Relaxed surfaces of Cs2PdTe2 (Pmmn)

Miller indices refer to the conventional cell with roughly a = 8.3 Å, b = 11.0 Å, c = 4.1 Å. A slab's termination, or an adsorbate's site, needn't be the most stable one. Unless it was free, the lattice is the bulk crystal's, which may come from another functional.

A (110) slab (8 Cs, 4 Pd and 8 Te atoms), relaxed in r2SCAN+rVV10:
20
Lattice="4.073 0 0 0 13.805 0 0 0 27.0047" pbc="T T F"
Cs 0.317 6.705 8.307
Cs 3.756 13.608 8.307
Te 1.699 3.034 8.765
Te 2.374 9.936 8.765
Pd 3.715 4.019 10.181
Pd 0.358 10.921 10.181
Te 1.697 5.084 11.54
Te 2.376 11.986 11.54
Cs 0.38 1.425 12.207
Cs 3.693 8.328 12.207
Cs 3.693 4.813 14.798
Cs 0.38 11.715 14.798
Te 2.376 1.154 15.465
Te 1.697 8.056 15.465
Pd 0.358 2.219 16.824
Pd 3.715 9.121 16.824
Te 2.374 3.204 18.239
Te 1.699 10.106 18.239
Cs 0.317 6.435 18.698
Cs 3.756 13.337 18.698

A (210) slab (12 Cs, 6 Pd and 12 Te atoms), relaxed in r2SCAN+rVV10 with the first 12 atoms held:
30
Lattice="4.073 0 0 0 23.5542 0 0 0 29.3241" pbc="T T F"
Cs 3.68 10.812 12.521
Cs 0.393 21.553 12.912
Te 1.662 1.701 13.353
Pd 0.393 7.716 13.689
Te 1.662 13.732 14.026
Cs 0.393 17.435 14.466
Cs 3.68 4.621 14.858
Te 2.411 8.324 15.298
Pd 3.68 14.339 15.635
Te 2.411 20.355 15.971
Cs 3.68 0.503 16.412
Cs 0.393 11.244 16.803
Te 2.364 17.621 8.315
Cs 3.698 21.177 8.689
Pd 0.364 18.213 9.948
Te 1.666 0.576 10.09
Cs 0.325 4.14 10.675
Cs 3.785 15.255 10.871
Te 2.385 18.719 11.576
Pd 3.679 1.092 11.737
Te 2.403 7.213 12.036
Te 1.669 14.843 17.288
Pd 0.394 20.964 17.587
Te 1.688 3.337 17.748
Cs 0.288 6.801 18.453
Cs 3.748 17.915 18.649
Te 2.407 21.48 19.234
Pd 3.709 3.842 19.376
Cs 0.375 0.879 20.635
Te 1.709 4.435 21.01

A (010) slab (4 Cs, 2 Pd and 4 Te atoms), relaxed in r2SCAN+rVV10:
10
Lattice="4.073 0 0 0 8.317 0 0 0 26.2907" pbc="T T F"
Cs 4.055 6.238 8.482
Pd 4.054 2.079 10.266
Te 2.018 0.369 10.4
Te 2.018 3.789 10.4
Cs 4.054 6.238 12.702
Cs 0.019 2.079 13.589
Te 2.054 4.528 15.891
Te 2.054 7.948 15.891
Pd 0.019 6.238 16.025
Cs 0.018 2.079 17.809

A (100) slab (8 Cs, 4 Pd and 8 Te atoms), relaxed in r2SCAN+rVV10 with the first 8 atoms held:
20
Lattice="4.073 0 0 0 11.0185 0 0 0 32.2946" pbc="T T F"
Pd 0.393 2.755 14.068
Cs 3.68 6.063 14.068
Cs 3.68 10.465 14.068
Te 2.411 2.755 15.788
Te 1.662 8.264 16.507
Cs 0.393 0.554 18.227
Cs 0.393 4.955 18.227
Pd 3.68 8.264 18.227
Te 1.716 8.264 8.375
Cs 0.334 0.367 9.952
Cs 0.334 5.142 9.952
Pd 3.713 8.264 10.115
Te 1.691 8.264 11.818
Te 2.403 2.755 12.321
Te 1.67 8.264 19.974
Te 2.382 2.755 20.477
Pd 0.36 2.755 22.18
Cs 3.739 5.876 22.343
Cs 3.739 10.651 22.343
Te 2.356 2.755 23.919
